Relaxed structures: Fd-3m SrPd2(100) on Cm InGa3N4(010) [wurtzite (11-20)]

2 cells of SrPd2(100) on 1 of InGa3N4(010), with [011] along [001]; the film is strained by +2.5% and −3.7% in the plane and +1.0% along its normal. The learned potential PET-MAD placed the film on the substrate, for up to three pairs of terminations. DFT then relaxed up to 6 Å on each side of the interface, with the rest of the substrate held and the rest of the film rigid, and the same atoms of each slab alone.

The strained slab of Fd-3m SrPd2(100) alone (24 Pd and 12 Sr atoms), relaxed in r2SCAN+rVV10:
36
Lattice="5.6767 0 0 0.0513 10.6655 0 0 0 24" pbc="T T F"
Pd 2.425 0.87 6.649
Pd 2.439 3.543 6.65
Pd 2.451 6.203 6.649
Pd 2.464 8.876 6.649
Sr 5.269 2.212 6.997
Sr 5.294 7.541 6.999
Pd 0.987 4.875 8.492
Pd 3.902 4.874 8.492
Pd 1.012 10.209 8.492
Pd 3.927 10.206 8.492
Sr 2.43 2.206 9.337
Sr 2.456 7.54 9.338
Pd 5.262 0.892 10.401
Pd 5.277 3.524 10.401
Pd 5.288 6.224 10.401
Pd 5.302 8.857 10.401
Sr 2.443 4.873 11.356
Sr 2.469 10.207 11.356
Pd 1.011 2.207 12.37
Pd 3.85 2.208 12.37
Pd 1.037 7.54 12.37
Pd 3.875 7.541 12.37
Sr 5.282 4.874 13.286
Sr 5.308 10.207 13.286
Pd 2.428 0.878 14.36
Pd 2.437 3.534 14.362
Pd 2.454 6.211 14.36
Pd 2.462 8.867 14.362
Sr 5.267 2.208 15.262
Sr 5.293 7.54 15.262
Pd 0.969 4.876 16.259
Pd 3.913 4.869 16.263
Pd 0.995 10.209 16.259
Pd 3.938 10.202 16.263
Sr 2.429 2.21 17.356
Sr 2.455 7.543 17.356

The interface (42 Ga, 14 In, 56 N, 24 Pd and 12 Sr atoms), relaxed in r2SCAN+rVV10:
148
Lattice="5.6767 0 0 0.0513 10.6655 0 0 0 48" pbc="T T F"
N 0.993 0.773 7.267
In 2.765 5.261 7.419
N 0.87 6.091 7.425
N 2.895 3.227 7.479
N 2.797 8.745 7.608
Ga 1.182 2.551 7.721
Ga 2.637 10.587 7.691
Ga 1.158 7.874 7.772
In 5.63 0.019 8.941
Ga 5.699 5.362 9.008
N 3.924 6.105 8.97
N 3.65 0.702 9.084
Ga 3.817 2.658 9.058
N 0.016 3.348 9.07
Ga 3.828 8.039 9.079
N 5.69 8.57 9.137
Ga 2.792 0.013 10.724
N 1.018 0.766 10.651
Ga 0.97 2.702 10.737
N 2.871 3.216 10.714
In 2.882 5.346 10.668
N 0.857 5.998 10.691
Ga 0.977 7.957 10.747
N 2.851 8.668 10.732
In 0.002 0 12.33
N 3.672 0.67 12.33
Ga 3.78 2.625 12.33
N 5.662 3.346 12.33
Ga 5.674 5.354 12.33
N 3.914 6.117 12.33
Ga 3.816 8.043 12.33
N 0.043 8.541 12.33
Ga 2.81 0.021 13.962
N 1.05 0.784 13.962
Ga 0.952 2.711 13.962
N 2.856 3.208 13.962
In 2.866 5.333 13.962
N 0.859 6.002 13.962
Ga 0.968 7.957 13.962
N 2.85 8.679 13.962
In 0.002 0 15.594
N 3.672 0.67 15.594
Ga 3.78 2.625 15.594
N 5.662 3.346 15.594
Ga 5.674 5.354 15.594
N 3.914 6.117 15.594
Ga 3.816 8.043 15.594
N 0.043 8.541 15.594
Ga 2.81 0.021 17.225
N 1.05 0.784 17.225
Ga 0.952 2.711 17.225
N 2.856 3.208 17.225
In 2.866 5.333 17.225
N 0.859 6.002 17.225
Ga 0.968 7.957 17.225
N 2.85 8.679 17.225
In 0.002 0 18.857
N 3.672 0.67 18.857
Ga 3.78 2.625 18.857
N 5.662 3.346 18.857
Ga 5.674 5.354 18.857
N 3.914 6.117 18.857
Ga 3.816 8.043 18.857
N 0.043 8.541 18.857
Ga 2.81 0.021 20.489
N 1.05 0.784 20.489
Ga 0.952 2.711 20.489
N 2.856 3.208 20.489
In 2.866 5.333 20.489
N 0.859 6.002 20.489
Ga 0.968 7.957 20.489
N 2.85 8.679 20.489
In 0.002 0 22.12
N 3.672 0.67 22.12
Ga 3.78 2.625 22.12
N 5.662 3.346 22.12
Ga 5.674 5.354 22.12
N 3.914 6.117 22.12
Ga 3.816 8.043 22.12
N 0.043 8.541 22.12
Ga 2.81 0.021 23.752
N 1.05 0.784 23.752
Ga 0.952 2.711 23.752
N 2.856 3.208 23.752
In 2.866 5.333 23.752
N 0.859 6.002 23.752
Ga 0.968 7.957 23.752
N 2.85 8.679 23.752
Ga 3.797 2.617 25.313
N 5.667 3.341 25.328
Ga 3.848 8.036 25.304
N 0.054 8.572 25.315
N 3.644 0.669 25.397
Ga 5.659 5.358 25.428
N 3.875 6.103 25.448
In 0.008 0.035 25.487
Ga 1 2.69 26.897
Ga 1.05 7.954 26.869
N 2.877 3.23 26.958
N 2.907 8.691 26.965
Ga 2.76 0.042 27.078
In 2.797 5.342 27.146
N 0.784 6.02 27.094
N 0.961 0.768 27.242
Ga 4.164 2.466 28.186
Ga 4.191 7.858 28.179
N 0.048 3.408 28.429
N 0.173 8.573 28.423
N 3.585 0.772 28.649
Ga 5.487 5.271 28.918
N 3.708 6.184 28.865
In 5.573 10.552 29.097
Sr 1.743 2.367 29.994
Sr 1.81 7.651 30.051
Pd 5.161 6.359 31.26
Pd 5.112 1.05 31.446
Pd 4.958 3.719 31.369
Pd 4.993 9.054 31.425
Sr 2.262 5.03 32.286
Sr 2.28 10.376 32.313
Pd 3.61 7.639 33.231
Pd 0.784 2.403 33.31
Pd 3.58 2.354 33.266
Pd 0.806 7.67 33.274
Sr 5.069 5.022 34.244
Sr 5.09 10.336 34.275
Pd 2.192 1.012 35.23
Pd 2.21 3.685 35.247
Pd 2.222 6.341 35.227
Pd 2.224 9.008 35.223
Sr 5.03 2.347 36.276
Sr 5.055 7.68 36.276
Pd 0.804 5.014 37.209
Pd 3.603 5.015 37.21
Pd 0.83 10.347 37.209
Pd 3.629 10.347 37.21
Sr 2.19 2.35 38.239
Sr 2.216 7.682 38.239
Pd 5.025 1.002 39.092
Pd 5.037 3.692 39.092
Pd 5.051 6.335 39.092
Pd 5.063 9.025 39.092
Sr 2.207 5.014 40.668
Sr 2.233 10.347 40.668
Pd 0.782 2.346 40.949
Pd 3.602 2.344 40.945
Pd 0.807 7.678 40.949
Pd 3.628 7.677 40.945

The strained slab of Fd-3m SrPd2(100) alone (24 Pd and 12 Sr atoms), relaxed in r2SCAN+rVV10:
36
Lattice="5.6767 0 0 0.0513 10.6655 0 0 0 24" pbc="T T F"
Sr 1.79 2.159 6.628
Sr 1.816 7.492 6.628
Pd 4.628 0.808 7.756
Pd 4.628 3.511 7.753
Pd 4.653 6.141 7.756
Pd 4.654 8.844 7.753
Sr 1.8 4.826 8.854
Sr 1.826 10.159 8.854
Pd 0.383 2.164 9.654
Pd 3.196 2.159 9.654
Pd 0.409 7.497 9.654
Pd 3.221 7.492 9.654
Sr 4.639 4.827 10.692
Sr 4.665 10.16 10.692
Pd 1.782 0.832 11.658
Pd 1.797 3.492 11.657
Pd 1.807 6.165 11.658
Pd 1.823 8.825 11.657
Sr 4.627 2.16 12.696
Sr 4.653 7.493 12.696
Pd 0.402 4.827 13.629
Pd 3.201 4.828 13.629
Pd 0.427 10.16 13.629
Pd 3.226 10.161 13.629
Sr 1.788 2.163 14.659
Sr 1.813 7.496 14.659
Pd 4.622 0.815 15.512
Pd 4.635 3.505 15.511
Pd 4.648 6.148 15.512
Pd 4.66 8.838 15.511
Sr 1.805 4.827 17.088
Sr 1.83 10.16 17.088
Pd 0.379 2.159 17.369
Pd 3.2 2.157 17.365
Pd 0.405 7.492 17.369
Pd 3.226 7.49 17.365

The interface (42 Ga, 14 In, 56 N, 24 Pd and 12 Sr atoms), relaxed in r2SCAN+rVV10:
148
Lattice="5.6767 0 0 0.0513 10.6655 0 0 0 48" pbc="T T F"
N 0.993 0.773 6.909
N 2.895 3.227 7.121
In 2.765 5.261 7.061
N 0.87 6.091 7.066
N 2.797 8.745 7.25
Ga 2.637 10.587 7.332
Ga 1.182 2.551 7.363
Ga 1.158 7.874 7.414
In 5.63 0.019 8.583
Ga 5.699 5.362 8.65
N 3.924 6.105 8.612
N 3.65 0.702 8.726
Ga 3.817 2.658 8.7
N 0.016 3.348 8.712
Ga 3.828 8.039 8.721
N 5.69 8.57 8.778
N 1.018 0.766 10.293
In 2.882 5.346 10.31
N 0.857 5.998 10.333
Ga 2.792 0.013 10.366
Ga 0.97 2.702 10.379
N 2.871 3.216 10.356
Ga 0.977 7.957 10.389
N 2.851 8.668 10.373
In 0.002 0 11.972
N 3.672 0.67 11.972
Ga 3.78 2.625 11.972
N 5.662 3.346 11.972
Ga 5.674 5.354 11.972
N 3.914 6.117 11.972
Ga 3.816 8.043 11.972
N 0.043 8.541 11.972
Ga 2.81 0.021 13.604
N 1.05 0.784 13.604
Ga 0.952 2.711 13.604
N 2.856 3.208 13.604
In 2.866 5.333 13.604
N 0.859 6.002 13.604
Ga 0.968 7.957 13.604
N 2.85 8.679 13.604
In 0.002 0 15.235
N 3.672 0.67 15.235
Ga 3.78 2.625 15.235
N 5.662 3.346 15.235
Ga 5.674 5.354 15.235
N 3.914 6.117 15.235
Ga 3.816 8.043 15.235
N 0.043 8.541 15.235
Ga 2.81 0.021 16.867
N 1.05 0.784 16.867
Ga 0.952 2.711 16.867
N 2.856 3.208 16.867
In 2.866 5.333 16.867
N 0.859 6.002 16.867
Ga 0.968 7.957 16.867
N 2.85 8.679 16.867
In 0.002 0 18.499
N 3.672 0.67 18.499
Ga 3.78 2.625 18.499
N 5.662 3.346 18.499
Ga 5.674 5.354 18.499
N 3.914 6.117 18.499
Ga 3.816 8.043 18.499
N 0.043 8.541 18.499
Ga 2.81 0.021 20.131
N 1.05 0.784 20.131
Ga 0.952 2.711 20.131
N 2.856 3.208 20.131
In 2.866 5.333 20.131
N 0.859 6.002 20.131
Ga 0.968 7.957 20.131
N 2.85 8.679 20.131
In 0.002 0 21.762
N 3.672 0.67 21.762
Ga 3.78 2.625 21.762
N 5.662 3.346 21.762
Ga 5.674 5.354 21.762
N 3.914 6.117 21.762
Ga 3.816 8.043 21.762
N 0.043 8.541 21.762
Ga 2.81 0.021 23.394
N 1.05 0.784 23.394
Ga 0.952 2.711 23.394
N 2.856 3.208 23.394
In 2.866 5.333 23.394
N 0.859 6.002 23.394
Ga 0.968 7.957 23.394
N 2.85 8.679 23.394
N 3.685 0.677 25
Ga 3.8 2.631 24.967
N 5.669 3.342 24.993
Ga 5.686 5.353 25.039
Ga 3.848 8.029 24.968
N 0.056 8.559 24.991
In 0.026 0.022 25.095
N 3.908 6.101 25.076
Ga 2.838 0.032 26.642
Ga 0.976 2.706 26.611
N 2.84 3.266 26.577
N 0.883 6.034 26.646
Ga 1.003 7.982 26.613
N 2.876 8.687 26.617
N 1.071 0.781 26.759
In 2.906 5.379 26.805
Ga 3.981 2.591 27.936
Ga 4.04 7.998 27.993
N 3.838 0.753 28.131
N 5.647 3.4 28.133
N 0.086 8.641 28.163
Ga 0.138 5.336 28.376
N 4.05 6.178 28.477
In 0.142 0.057 28.607
Pd 2.375 5.559 29.633
Pd 2.571 0.184 29.734
Sr 0.987 2.859 30.317
Sr 0.908 8.039 30.362
Pd 3.756 4.135 31.62
Pd 3.77 6.802 31.639
Pd 3.858 1.474 31.659
Pd 3.782 9.456 31.681
Sr 0.91 0.13 32.549
Sr 0.934 5.447 32.564
Pd 5.246 2.812 33.545
Pd 2.374 2.784 33.557
Pd 2.375 8.108 33.573
Pd 5.25 8.105 33.551
Sr 3.777 0.122 34.513
Sr 3.796 5.448 34.508
Pd 0.947 1.456 35.521
Pd 0.958 4.123 35.521
Pd 0.972 6.789 35.521
Pd 0.983 9.455 35.521
Sr 3.783 2.79 36.54
Sr 3.808 8.122 36.54
Pd 2.355 0.121 37.481
Pd 5.229 0.123 37.505
Pd 2.381 5.454 37.481
Pd 5.254 5.456 37.505
Sr 0.925 2.791 38.458
Sr 0.95 8.123 38.458
Pd 3.804 1.46 39.379
Pd 3.824 4.122 39.386
Pd 3.83 6.793 39.379
Pd 3.85 9.455 39.386
Sr 0.887 0.129 40.788
Sr 0.913 5.462 40.788
Pd 2.318 2.796 41.121
Pd 2.344 8.129 41.121

The strained slab of Fd-3m SrPd2(100) alone (24 Pd and 12 Sr atoms), relaxed in r2SCAN+rVV10:
36
Lattice="5.6767 0 0 0.0513 10.6655 0 0 0 25.6" pbc="T T F"
Pd 2.33 0.115 7.181
Pd 2.357 5.462 7.181
Sr 0.878 2.791 7.539
Sr 0.864 8.124 7.527
Pd 3.828 1.457 8.915
Pd 3.84 4.114 8.918
Pd 3.855 6.791 8.919
Pd 3.866 9.446 8.922
Sr 0.944 0.118 9.856
Sr 0.97 5.456 9.855
Pd 2.401 2.786 10.832
Pd 5.274 2.785 10.809
Pd 2.429 8.118 10.837
Pd 5.3 8.118 10.812
Sr 3.807 0.12 11.782
Sr 3.832 5.451 11.782
Pd 0.977 1.453 12.796
Pd 0.988 4.119 12.796
Pd 1.002 6.786 12.796
Pd 1.013 9.452 12.796
Sr 3.813 2.786 13.815
Sr 3.838 8.119 13.815
Pd 2.385 0.118 14.757
Pd 5.259 0.12 14.78
Pd 2.41 5.451 14.757
Pd 5.285 5.453 14.78
Sr 0.955 2.787 15.733
Sr 0.98 8.12 15.733
Pd 3.834 1.457 16.655
Pd 3.854 4.118 16.662
Pd 3.86 6.789 16.655
Pd 3.88 9.451 16.662
Sr 0.917 0.126 18.064
Sr 0.943 5.458 18.064
Pd 2.348 2.792 18.396
Pd 2.374 8.125 18.396
